Relaxed point defects in TiMg2Rh3 (P-3m1)

Each is one defect in a periodic cell, named by the atoms that it adds and removes. Nearby atoms may have rearranged, and its site needn't be the most stable one. Unless it was free, the lattice is the bulk crystal's, which may come from another functional.

One Mg vacancy (Mg23Rh36Ti12), relaxed in r2SCAN:
71
Lattice="8.7007 0 -5.3236 -4.3503 7.535 -5.3236 4.3503 7.535 5.3236" pbc="T T T"
Ti 4.354 7.553 -10.627
Rh 6.526 3.772 -7.978
Rh 4.354 7.615 -7.944
Rh 6.454 11.265 -7.944
Mg 2.189 6.284 -7.141
Mg 6.519 6.288 -7.142
Rh 4.36 5.02 -6.151
Rh 2.233 8.82 -6.183
Rh 6.472 8.826 -6.183
Ti 6.539 3.755 -5.303
Ti 0.044 7.556 -5.339
Ti 4.353 7.563 -5.346
Ti 8.661 7.563 -5.339
Ti 2.198 11.286 -5.346
Ti 6.5 11.291 -5.346
Rh 4.354 2.493 -4.489
Rh -2.161 6.292 -4.489
Rh 2.191 6.276 -4.487
Rh 6.53 6.283 -4.489
Rh 0.001 10.041 -4.489
Rh 4.35 10.047 -4.546
Rh 8.696 10.062 -4.487
Rh 6.52 13.816 -4.489
Rh 8.701 2.512 -4.415
Mg 6.53 1.254 -3.505
Mg 0.004 5.024 -3.509
Mg 4.383 5.001 -3.497
Mg 8.697 5.02 -3.505
Mg -2.176 8.796 -3.505
Mg 2.185 8.796 -3.516
Mg 6.517 8.797 -3.516
Mg 4.35 12.548 -3.516
Mg 8.704 12.598 -3.497
Rh 2.179 3.765 -2.655
Rh 0.003 7.541 -2.67
Rh 4.351 7.527 -2.666
Rh 8.694 7.534 -2.67
Rh 2.168 11.306 -2.666
Rh 6.532 11.308 -2.666
Rh 6.593 3.725 -2.62
Mg 0 2.512 -1.786
Mg 4.361 2.513 -1.818
Mg 2.174 6.278 -1.813
Mg 6.523 6.264 -1.817
Mg 10.872 6.269 -1.818
Mg 4.35 10.047 -1.839
Mg 8.702 10.046 -1.813
Mg -0.012 10.056 -1.817
Mg 2.175 13.815 -1.813
Rh 8.697 4.959 -0.859
Rh 2.184 1.258 -0.831
Rh -0.006 5.03 -0.831
Rh 4.342 5.017 -0.827
Rh 2.168 8.797 -0.841
Rh 6.524 8.781 -0.841
Rh 10.873 8.783 -0.831
Rh -0.002 12.569 -0.827
Rh 4.359 12.562 -0.841
Ti 2.158 3.762 0.02
Ti 4.345 7.533 -0.003
Ti 8.697 7.487 -0.016
Ti 2.176 11.308 -0.003
Ti 6.53 11.299 -0.003
Rh 2.157 6.285 0.834
Rh 6.515 6.267 0.837
Rh 4.35 10.047 0.836
Mg 4.314 5.006 1.826
Mg 2.172 8.794 1.815
Mg 6.524 8.787 1.815
Rh 4.346 7.533 2.669
Rh 8.705 7.53 2.654

One Ti vacancy (Mg24Rh36Ti11), relaxed in r2SCAN:
71
Lattice="8.7007 0 -5.3236 -4.3503 7.535 -5.3236 4.3503 7.535 5.3236" pbc="T T T"
Rh 4.35 7.535 -7.945
Mg 2.171 6.276 -7.143
Mg 6.53 6.277 -7.143
Mg 4.35 10.052 -7.143
Rh 4.353 5.006 -6.164
Rh 2.159 8.797 -6.164
Rh 6.539 8.801 -6.164
Ti 4.35 7.535 -5.393
Ti 6.543 3.732 -5.324
Ti 2.175 3.768 -5.324
Ti -0.04 7.538 -5.324
Ti 6.548 11.335 -5.324
Rh 4.349 2.511 -4.471
Rh 8.695 2.517 -4.492
Rh -2.167 6.281 -4.492
Rh 2.171 6.284 -4.493
Rh 6.524 6.273 -4.493
Rh 0 10.048 -4.471
Rh 4.357 10.048 -4.493
Rh 8.702 10.046 -4.471
Rh 6.524 13.806 -4.492
Mg 6.555 1.235 -3.525
Mg -0.018 5.042 -3.521
Mg 4.347 5.03 -3.513
Mg 8.693 4.999 -3.521
Mg -2.208 8.776 -3.525
Mg 2.183 8.79 -3.513
Mg 6.521 8.785 -3.513
Mg 4.376 12.564 -3.521
Mg 8.704 12.594 -3.525
Rh 4.35 0 -2.662
Rh -2.175 3.768 -2.662
Rh 2.161 3.777 -2.671
Rh 6.51 3.76 -2.652
Rh 4.35 7.535 -2.662
Rh 8.7 7.518 -2.671
Rh 0.001 7.552 -2.652
Rh 2.19 11.31 -2.671
Rh 6.54 11.293 -2.652
Mg -0.003 2.476 -1.798
Mg 4.325 2.506 -1.803
Mg 2.18 6.285 -1.811
Mg 6.518 6.28 -1.811
Mg 10.908 6.294 -1.798
Mg 4.353 10.04 -1.811
Mg 8.718 10.028 -1.803
Mg 0.008 10.071 -1.803
Mg 2.146 13.835 -1.798
Rh -0.001 5.024 -0.853
Rh 8.701 5.022 -0.853
Rh 4.351 12.559 -0.853
Rh 2.177 1.264 -0.832
Rh 4.344 5.022 -0.83
Rh 2.177 8.797 -0.83
Rh 6.53 8.786 -0.83
Rh 10.868 8.789 -0.832
Rh 0.006 12.553 -0.832
Ti 2.153 3.735 0
Ti 6.526 3.768 0
Ti 0 7.535 0
Ti 8.74 7.532 0
Ti 2.158 11.338 0
Ti 4.35 7.535 0.07
Rh 2.162 6.269 0.841
Rh 6.541 6.273 0.841
Rh 4.348 10.064 0.841
Mg 4.351 5.018 1.82
Mg 2.171 8.793 1.82
Mg 6.53 8.794 1.82
Rh 4.35 7.535 2.621
Rh 2.175 3.768 2.662

One Rh vacancy (Mg24Rh35Ti12), relaxed in r2SCAN:
71
Lattice="8.7007 0 -5.3236 -4.3503 7.535 -5.3236 4.3503 7.535 5.3236" pbc="T T T"
Rh 6.513 3.802 -7.979
Rh 0.036 7.529 -7.979
Rh 6.502 11.275 -7.979
Mg 2.241 6.315 -7.147
Mg 6.462 6.318 -7.147
Mg 4.348 9.972 -7.147
Rh 4.35 5.008 -6.128
Rh 2.162 8.799 -6.128
Rh 6.539 8.798 -6.128
Ti 2.177 3.764 -5.322
Ti 6.526 3.768 -5.324
Ti 0 7.535 -5.324
Ti 6.526 11.303 -5.324
Ti 4.35 7.535 -5.248
Rh 4.37 2.482 -4.477
Rh 8.701 2.527 -4.519
Rh -2.162 6.271 -4.519
Rh 2.183 6.281 -4.49
Rh 6.52 6.285 -4.49
Rh -0.035 10.045 -4.477
Rh 4.348 10.039 -4.49
Rh 8.716 10.078 -4.477
Rh 6.512 13.807 -4.519
Mg 6.589 1.217 -3.5
Mg 0 5.028 -3.512
Mg 4.356 5.009 -3.491
Mg 8.696 5.021 -3.512
Mg -2.241 8.755 -3.5
Mg 2.16 8.793 -3.491
Mg 6.535 8.803 -3.491
Mg 4.355 12.556 -3.512
Mg 8.703 12.633 -3.5
Rh 6.538 3.733 -2.668
Rh 2.175 3.768 -2.662
Rh -0.036 7.541 -2.668
Rh 4.35 7.535 -2.667
Rh 8.701 7.535 -2.662
Rh 2.175 11.303 -2.662
Rh 6.549 11.33 -2.668
Mg -0.006 2.526 -1.833
Mg 4.35 2.507 -1.811
Mg 2.167 6.284 -1.819
Mg 6.526 6.27 -1.819
Mg 10.867 6.267 -1.833
Mg -0.004 10.049 -1.811
Mg 8.705 10.049 -1.811
Mg 4.358 10.052 -1.819
Mg 2.19 13.812 -1.833
Rh 2.168 1.254 -0.833
Rh 4.348 5.022 -0.833
Rh 8.685 4.992 -0.846
Rh -0.019 5.053 -0.846
Rh 2.175 8.794 -0.833
Rh 6.528 8.79 -0.833
Rh 10.881 8.786 -0.833
Rh 0.002 12.566 -0.833
Rh 4.385 12.56 -0.846
Ti 2.173 3.771 -0.002
Ti 6.521 3.768 0.002
Ti 0.002 7.539 0.002
Ti 4.35 7.535 0
Ti 8.699 7.531 -0.002
Ti 2.179 11.302 -0.002
Rh 2.173 6.28 0.833
Rh 6.526 6.276 0.833
Rh 4.353 10.048 0.833
Mg 4.342 5.018 1.819
Mg 2.175 8.8 1.819
Mg 6.534 8.786 1.819
Rh 4.35 7.535 2.667
Ti 4.35 7.535 5.248
